Relaxed surfaces of Be3OCo (P-4m2)

Miller indices refer to the conventional cell with roughly a = 2.6 Å, c = 22.4 Å. A slab's termination, or an adsorbate's site, needn't be the most stable one. Unless it was free, the lattice is the bulk crystal's, which may come from another functional.

A (101) slab (60 Be, 20 Co and 20 O atoms), relaxed in PBEsol with the first 36 atoms held:
100
Lattice="2.629 0 0 0 22.7642 0 0 0 27.0148" pbc="T T F"
Co 0 8.232 11.335
Be 1.315 20.083 11.39
O 0 21.044 11.501
Be 0 10.623 11.613
Be 1.315 1.163 11.837
O 0 2.124 11.948
Co 0 13.014 11.891
Co 1.315 4.571 12.233
Be 0 15.417 12.171
Be 1.315 6.9 12.504
Be 0 17.952 12.465
O 1.315 18.97 12.584
Be 1.315 9.211 12.772
Be 0 21.853 12.919
O 1.315 0.05 13.031
Be 1.315 11.731 13.065
Be 1.315 14.042 13.334
Be 0 2.99 13.372
Co 1.315 16.372 13.605
Be 0 5.526 13.667
Co 0 7.929 13.947
Be 1.315 19.78 14.001
O 0 20.741 14.113
Be 0 10.319 14.225
Be 1.315 0.859 14.448
Co 0 12.71 14.503
O 0 1.82 14.56
Co 1.315 4.267 14.844
Be 0 15.113 14.782
Be 1.315 6.597 15.115
Be 0 17.649 15.077
O 1.315 18.667 15.195
Be 1.315 8.907 15.384
Be 0 21.55 15.53
O 1.315 22.511 15.642
Be 1.315 11.428 15.677
Co 1.315 5.081 7.307
Be 0 18.502 7.32
Be 1.315 7.362 7.445
O 1.315 19.288 7.372
O 1.315 0.523 7.737
Be 1.315 9.781 7.708
Be 0 22.544 7.842
Be 1.315 12.35 7.993
Be 1.315 14.772 8.207
Co 1.315 16.939 8.388
Be 0 3.726 8.479
Be 0 6.126 8.617
Co 0 8.495 8.725
Be 1.315 20.29 8.674
O 0 21.252 8.788
Be 0 10.937 9.007
Be 1.315 1.406 9.087
O 0 2.338 9.258
Co 0 13.381 9.268
Be 0 15.728 9.622
Co 1.315 4.889 9.83
Be 0 18.241 9.879
Be 1.315 7.225 9.951
O 1.315 19.255 9.981
Be 1.315 9.53 10.145
Be 0 22.121 10.278
O 1.315 0.32 10.385
Be 1.315 12.046 10.428
Be 0 3.218 10.726
Be 1.315 14.356 10.749
Co 1.315 16.692 11.026
Be 0 5.92 11.153
Be 1.315 13.761 15.938
Be 0 2.682 15.968
Be 0 5.289 16.222
Co 1.315 16.072 16.222
Co 0 7.623 16.529
Be 1.315 19.485 16.64
Be 0 10.022 16.754
O 0 20.453 16.775
Be 1.315 0.565 17.044
O 0 1.518 17.125
Co 0 12.417 17.069
Co 1.315 4.029 17.365
Be 0 14.818 17.419
Be 1.315 6.32 17.713
Be 0 17.324 17.749
Be 1.315 8.645 17.919
O 1.315 18.32 17.919
Be 1.315 11.093 18.187
Be 0 21.305 18.292
O 1.315 22.278 18.36
Be 0 2.525 18.498
Be 1.315 13.385 18.496
Be 0 4.923 18.767
Co 1.315 15.668 18.887
Co 0 7.401 19.099
Be 1.315 19.401 19.123
Be 0 9.715 19.346
O 0 20.114 19.384
Be 1.315 0.713 19.46
Co 0 12.018 19.627
O 0 1.45 19.687
Be 0 14.298 19.904

A (001) slab (12 Be, 4 Co and 4 O atoms), relaxed in PBEsol with the first 11 atoms held:
20
Lattice="2.629 0 0 0 2.629 0 0 0 35.1937" pbc="T T F"
Be 1.315 1.315 11.682
Be 0 0 12.95
Be 1.315 1.315 14.219
Co 0 0 15.357
Be 1.315 1.315 16.545
Be 0 0 17.777
Co 1.315 1.315 18.891
Be 0 0 20.329
O 0 1.315 21.354
Be 1.315 1.315 22.321
O 1.315 0 23.289
Co 1.315 1.315 7.031
Be 0 0 8.163
Be 1.315 1.315 9.352
Co 0 0 10.541
Be 0 0 24.239
O 0 1.315 25.224
Be 1.315 1.315 26.173
O 1.315 0 27.162
Be 0 0 28.147
